Relaxed structures from a DFT study of a 5-layer stack of WS2 in AbA BcB AbA BaB AbA stacking; sites lettered from the bottom, anions in capitals

They can include metastable forms, forms that only their symmetry keeps from distorting, and reference structures, such as a clean host or a free molecule. Many lattices were held, and may come from another functional.

A free-standing sheet (10 S and 5 W atoms), relaxed in r2SCAN+rVV10:
15
Lattice="2.7482 -1.5867 0 2.7482 1.5867 0 0 0 43" pbc="T T F"
S 0 0 7.426
W 1.832 0 8.991
S 0 0 10.556
S 1.832 0 13.683
W 3.664 0 15.247
S 1.832 0 16.812
S 0 0 19.93
W 1.832 0 21.495
S 0 0 23.06
S 1.832 0 26.186
W 0 0 27.751
S 1.832 0 29.316
S 0 0 32.451
W 1.832 0 34.016
S 0 0 35.581

A free-standing sheet (10 S and 5 W atoms), relaxed in rev-vdW-DF2:
15
Lattice="2.7455 -1.5851 0 2.7455 1.5851 0 0 0 43" pbc="T T F"
S 0 0 7.499
W 1.83 0 9.078
S 0 0 10.657
S 1.83 0 13.708
W 3.661 0 15.287
S 1.83 0 16.866
S 0 0 19.916
W 1.83 0 21.496
S 0 0 23.076
S 1.83 0 26.132
W 0 0 27.711
S 1.83 0 29.291
S 0 0 32.348
W 1.83 0 33.928
S 0 0 35.506

A free-standing sheet (10 S and 5 W atoms), relaxed in optB86b-vdW:
15
Lattice="2.7439 -1.5842 0 2.7439 1.5842 0 0 0 43" pbc="T T F"
S 0 0 7.462
W 1.829 0 9.041
S 0 0 10.621
S 1.829 0 13.688
W 3.659 0 15.268
S 1.829 0 16.848
S 0 0 19.914
W 1.829 0 21.494
S 0 0 23.074
S 1.829 0 26.149
W 0 0 27.73
S 1.829 0 29.31
S 0 0 32.387
W 1.829 0 33.967
S 0 0 35.546

A free-standing sheet (10 S and 5 W atoms), relaxed in LDA:
15
Lattice="2.7114 -1.5654 0 2.7114 1.5654 0 0 0 43" pbc="T T F"
S 0 0 7.786
W 1.808 0 9.351
S 0 0 10.917
S 1.808 0 13.853
W 3.615 0 15.419
S 1.808 0 16.985
S 0 0 19.926
W 1.808 0 21.492
S 0 0 23.058
S 1.808 0 26.011
W 0 0 27.578
S 1.808 0 29.145
S 0 0 32.094
W 1.808 0 33.661
S 0 0 35.225
